Relaxed crystal structures

AgPdCrF6 (P2/m), relaxed in r2SCAN+U:
{"group": "P2/m", "cell": {"a": 5.667, "b": 4.063, "c": 5.581, "beta": 89.73}, "sites": [["Ag", "1e", 0.5, 0.5, 0], ["Pd", "1a", 0, 0, 0], ["Cr", "1g", 0.5, 0, 0.5], ["F", "1b", 0, 0.5, 0], ["F", "1h", 0.5, 0.5, 0.5], ["F", "2m", 0.3349, 0, 0.2013], ["F", "2m", 0.7791, 0, 0.3172]]}

TlPdCrF6 (Pmmm), relaxed in r2SCAN+U:
{"group": "Pmmm", "cell": {"a": 4.103, "b": 5.853, "c": 5.783}, "sites": [["Tl", "1a", 0, 0, 0], ["Pd", "1d", 0.5, 0, 0.5], ["Cr", "1f", 0.5, 0.5, 0], ["F", "1c", 0, 0, 0.5], ["F", "1e", 0, 0.5, 0], ["F", "4v", 0.5, 0.2653, 0.2285]]}

KCrTiF6 (P4mm), relaxed in r2SCAN+U:
{"group": "P4mm", "cell": {"a": 3.995, "c": 8.628}, "sites": [["K", "1b", 0.5, 0.5, 0.27], ["Ti", "1a", 0, 0, -0.0025], ["Cr", "1a", 0, 0, 0.5217], ["F", "1a", 0, 0, 0.2257], ["F", "1a", 0, 0, 0.7829], ["F", "2c", 0.5, 0, 0.0217], ["F", "2c", 0.5, 0, 0.4936]]}

CrNbF6 (I4/mmm), relaxed in PBE+U:
{"group": "I4/mmm", "cell": {"a": 5.715, "c": 8.813}, "sites": [["Nb", "2a", 0, 0, 0], ["Cr", "2b", 0, 0, 0.5], ["F", "4e", 0, 0, 0.2176], ["F", "8h", 0.252, 0.252, 0]]}

RbPdCrF6 (Amm2), relaxed in r2SCAN+U:
{"group": "Amm2", "cell": {"a": 4.055, "b": 6.108, "c": 11.612}, "sites": [["Rb", "2b", 0.5, 0, 0.633], ["Pd", "2a", 0, 0, 0.1845], ["Cr", "2a", 0, 0, 0.9136], ["F", "2b", 0.5, 0, 0.1814], ["F", "2b", 0.5, 0, 0.9112], ["F", "4d", 0, 0.2188, 0.0327], ["F", "4d", 0, 0.2875, 0.2955]]}
